Tetragonal YFe4Sn6 from first principles

The starting structure is a guess, made by putting other elements into another crystal's structure, and relaxing or resizing it with learned potentials.

Our DFT code relaxed the cell in r2SCAN, with our DFT code's soft PAW datasets, plane waves to 500 eV, Gaussian smearing of 0.1 eV. That geometry also served for the hybrid HSE06 (our DFT code). A copy was also relaxed with PBEsol (our DFT code) and the machine-learned potential MACE-MPA-0.

Computing times, on virtual CPUs of a shared AMD EPYC server
Method | k-points | One run
r2SCAN (our DFT code) | 7×7×7 | 2.8 min on 6 CPUs
r2SCAN (VASP) | 7×7×7 | not given
PBEsol (our DFT code) | 7×7×7 | 2 min on 2 CPUs
r2SCAN (our DFT code, second run) | 7×7×7 | 3.9 min on 2 CPUs
HSE06 (our DFT code) | 7×7×7 | 11 min on 16 CPUs
MACE-MPA-0 | n/a | under 1 s on 1 CPU
PBEsol+DMFT (w2dynamics) | 6×6×6 | not given
One run is the wall time to compute the 11-atom cell from scratch, at fixed geometry with those k-points, plus any analysis of its bands, orbitals and charges, which differs between methods. DMFT's k-points and times are for primitive cells, which can have fewer atoms, and one run covers its bands and all the iterations of its loop.

r2SCAN tends to overstate a metal's moments. HSE06 tends to make a metal's bands too wide and its moments too large, so a GGA is often nearer to measurement. The density of states is a broadened average over interpolated bands, and can be 20% or more from the value at the Fermi level itself. The spins were started parallel, and another order may lie lower.

Property | r2SCAN | HSE06 | PBEsol | MACE-MPA-0
Formation energy (eV/atom) | −0.022 | n/a | −0.211 | −0.149
Spin moment per atom (μB) | 0.84 | 0.88 | 0.09 | n/a
Volume per atom (Å³) | 20.51 | n/a | 18.49 | 19.93
Bulk modulus (GPa) | n/a | n/a | n/a | 83
Density of states within 0.4 eV of E_F (states/eV per atom) | 0.51 | 0.34 | 0.87 | n/a

It has no band gap in r2SCAN, and the states at the Fermi level are mainly Fe d and Sn p. It has none in HSE06 either. Dynamical mean-field theory (PBEsol+DMFT in w2dynamics; U = 6.6 eV and J = 0.82 eV on Fe d) describes the paramagnet at 600 K. Such results depend on U and J. The paramagnet is a metal whose quasiparticles are damped, so its mass enhancement is rough. It has a mass enhancement of 2.5 and unscreened d moments of up to 1.0 μB.

At 0 K, MACE-MPA-0 finds no imaginary vibration at the zone centre.

The crystal is tetragonal (I-42m). Its primitive cell in fractional coordinates:
a, b, c = 6.808, 6.808, 6.808 Å; α, β, γ = 119.24°, 119.24°, 91.32°
Fe 0.5922 0.5922 0.307
Fe 0.4078 0.7148 0
Fe 0.2852 0.2852 0.693
Fe 0.7148 0.4078 0
Y 0 0 0
Sn 0.5 0 0.5
Sn 0 0.5 0.5
Sn 0.9062 0.9062 0.3767
Sn 0.0938 0.4704 0
Sn 0.5296 0.5296 0.6233
Sn 0.4704 0.0938 0